Relaxed structures from a DFT study of these cases:
- tricarbonyl(trimethylenemethane)ruthenium adsorbed on a full inhibitor layer of 3-hexyne (bound by hexyne + H* → C6H11*; 2.8 per nm²) on Cu2O(100) with 5.6 bridging OH per nm² (a model of copper's native oxide)
- the reaction Ru(tmm)(CO)3 → Ru(tmm)(CO)2* + CO (Ru(tmm)(CO)3 = tricarbonyl(trimethylenemethane)ruthenium) at a full inhibitor layer of 3-hexyne (bound by hexyne + H* → C6H11*; 2.8 per nm²) on Cu2O(100) with 5.6 bridging OH per nm² (a model of copper's native oxide)
- the reaction O-H* + Ru(tmm)(CO)3 → O-Ru(CO)3(tmm·H)* (Ru(tmm)(CO)3 = tricarbonyl(trimethylenemethane)ruthenium) at a full inhibitor layer of 3-hexyne (bound by hexyne + H* → C6H11*; 2.8 per nm²) on Cu2O(100) with 5.6 bridging OH per nm² (a model of copper's native oxide)
- tricarbonyl(trimethylenemethane)ruthenium adsorbed on a full inhibitor layer of 3-hexyne (bound by hexyne + H* → C6H11*; 2.8 per nm²), less one molecule per cell, on Cu2O(100) with 5.6 bridging OH per nm² (a model of copper's native oxide)
- the reaction O-H* + Ru(tmm)(CO)3 → O-Ru(CO)3(tmm·H)* (Ru(tmm)(CO)3 = tricarbonyl(trimethylenemethane)ruthenium) at a full inhibitor layer of 3-hexyne (bound by hexyne + H* → C6H11*; 2.8 per nm²), less one molecule per cell, on Cu2O(100) with 5.6 bridging OH per nm² (a model of copper's native oxide)
- the reaction Ru(tmm)(CO)3 → Ru(tmm)(CO)2* + CO (Ru(tmm)(CO)3 = tricarbonyl(trimethylenemethane)ruthenium) at a full inhibitor layer of 3-hexyne (bound by hexyne + H* → C6H11*; 2.8 per nm²), less one molecule per cell, on Cu2O(100) with 5.6 bridging OH per nm² (a model of copper's native oxide)

They can include metastable forms and reference structures, such as a clean host or a free molecule. Learned potentials proposed many of the starting structures, and made any amorphous part.

A slab (C25Cu64H52O43Ru), relaxed in r2SCAN+rVV10 with the first 56 atoms held:
185
Lattice="11.9648 0 0 0 11.9648 0 0 0 30" pbc="T T F"
H 2.984 0.804 6.008
H 8.967 0.816 6.012
H 5.975 3.802 6.002
H 11.955 3.81 6.005
H 2.991 6.791 6.003
H 8.97 6.787 6
H 5.982 9.79 6.003
H 11.963 9.783 6.015
O 5.976 2.989 6.521
O 11.957 2.994 6.521
O 2.989 5.976 6.522
O 8.971 5.975 6.521
O 5.98 8.975 6.521
O 11.962 8.967 6.53
O 2.984 11.954 6.526
O 8.966 11.963 6.525
Cu 1.565 0.014 7.71
Cu 4.402 0.014 7.711
Cu 7.549 0.019 7.712
Cu 10.384 0.017 7.71
Cu 1.411 3.013 7.706
Cu 4.558 3.011 7.706
Cu 7.394 3.013 7.707
Cu 10.54 3.014 7.707
Cu 1.57 6.001 7.707
Cu 4.406 5.999 7.709
Cu 7.552 5.999 7.706
Cu 10.388 6.001 7.708
Cu 1.416 8.988 7.714
Cu 4.563 8.997 7.707
Cu 7.397 8.995 7.708
Cu 10.542 8.988 7.713
O 5.975 0.001 8.656
O 2.984 2.989 8.651
O 8.967 2.991 8.653
O 5.98 5.982 8.652
O 11.962 5.983 8.652
O 2.992 8.972 8.655
O 8.968 8.971 8.656
O 11.957 11.963 8.655
Cu 2.983 1.487 9.713
Cu 5.978 1.505 9.71
Cu 8.969 1.488 9.714
Cu 11.959 1.503 9.708
Cu 2.985 4.491 9.708
Cu 5.98 4.481 9.716
Cu 8.97 4.493 9.71
Cu 11.96 4.482 9.714
Cu 2.989 7.469 9.715
Cu 5.978 7.486 9.708
Cu 8.969 7.469 9.718
Cu 11.961 7.485 9.71
Cu 2.986 10.476 9.71
Cu 5.977 10.463 9.717
Cu 8.969 10.476 9.71
Cu 11.958 10.46 9.715
O 0.128 2.988 10.768
O 5.966 2.986 10.793
O 3.074 5.984 10.806
O 8.868 5.978 10.798
O 0.066 8.969 10.791
O 5.853 8.97 10.768
O 2.997 11.963 10.81
O 8.891 11.963 10.78
Cu 7.4 8.911 11.74
Cu 7.499 3.025 11.806
Cu 10.55 3.037 11.752
Cu 1.551 6.021 11.834
Cu 10.421 6.008 11.801
Cu 10.488 8.916 11.789
Cu 10.444 11.899 11.772
Cu 4.446 0.131 11.927
Cu 7.393 0.117 11.858
Cu 4.501 3.036 11.889
Cu 1.609 3.083 11.858
Cu 7.396 5.827 11.928
Cu 1.497 9.011 11.945
Cu 4.423 8.961 11.917
Cu 1.492 11.905 11.854
Cu 4.489 5.825 11.982
O 8.92 8.882 12.747
O 9.045 3.118 12.786
O 0.001 6.049 12.817
O 11.932 11.791 12.858
O 5.931 0.249 12.989
O 3.063 3.174 13.007
O 2.974 9.032 13.039
O 5.944 5.667 13.1
Cu 6.159 7.432 13.641
Cu 8.934 10.507 13.609
Cu 9.048 1.5 13.665
Cu 11.777 1.48 13.675
Cu 11.884 4.459 13.74
Cu 6.093 10.501 13.682
Cu 9.067 4.625 13.841
Cu 8.987 7.386 13.809
Cu 11.854 7.589 13.831
Cu 11.641 10.294 13.897
Cu 2.516 1.711 13.953
Cu 2.685 4.705 13.969
Cu 2.676 7.531 14.034
Cu 6.422 1.666 14.075
Cu 3.535 10.339 14.237
Cu 6.413 4.268 14.251
O 6.386 8.956 14.674
O 9.036 0.001 14.755
O 11.679 2.958 14.802
O 9.139 6.024 15.053
O 11.661 8.916 15.146
H 4.377 0.461 15.23
O 1.836 0.556 15.204
O 2.373 6.107 15.173
H 9.893 11.936 15.204
O 7.049 2.884 15.271
H 5.778 8.902 15.423
H 0.412 2.874 15.464
H 8.355 6.041 15.616
C 3.942 11.545 15.721
H 9.419 10.067 15.871
H 6.785 11.015 15.945
C 2.537 11.659 15.864
O 5.705 6.39 15.989
H 9.6 2.73 16.054
C 5.953 5.259 16.1
C 10.835 8.564 16.189
H 2.783 3.987 16.349
H 1.349 9.96 16.332
H 0.204 6.943 16.416
C 2.647 6.071 16.517
C 9.707 9.22 16.484
H 8.777 1.266 16.636
H 0.304 4.624 16.632
H 3.149 8.081 16.613
H 6.31 0.571 16.676
H 11.863 11.944 16.686
C 6.243 11.45 16.787
C 9.3 2.171 16.939
H 4.754 9.902 16.903
C 1.749 10.836 16.856
C 4.794 10.996 16.858
C 11.359 7.402 16.986
C 2.432 4.708 17.1
H 9.185 4.828 17.069
H 10.578 6.645 17.089
C 4.831 2.631 17.237
Ru 6.414 3.687 17.193
C 3.032 7.162 17.192
H 7.753 8.888 17.222
H 10.214 1.882 17.472
O 3.912 1.985 17.462
C 0.98 4.383 17.455
C 0.588 11.617 17.467
C 8.778 8.902 17.613
H 2.418 10.455 17.631
H 0.874 3.32 17.693
H 6.771 11.165 17.697
C 8.515 4.396 17.804
H 4.376 11.336 17.815
C 8.478 2.985 17.876
H 0.943 0.541 17.995
H 3.057 4.575 17.984
H 8.969 7.899 18.008
H 0.033 10.991 18.166
H 0.653 4.951 18.326
H 0.66 8.606 18.27
H 5.499 7.412 18.41
C 11.874 7.821 18.362
H 8.784 10.943 18.355
H 7.45 1.258 18.606
C 7.537 2.334 18.695
H 8.338 5.001 18.687
C 3.335 7.235 18.656
H 4.684 8.941 18.735
C 5.863 4.494 18.764
C 8.858 9.927 18.75
H 0.371 6.98 18.881
C 4.69 7.877 18.976
H 11.065 8.198 18.987
H 3.294 6.236 19.097
H 2.561 7.813 19.175
H 9.811 9.861 19.276
H 8.055 9.784 19.479
H 7.261 2.74 19.66
O 5.519 4.947 19.762
H 4.92 7.78 20.039
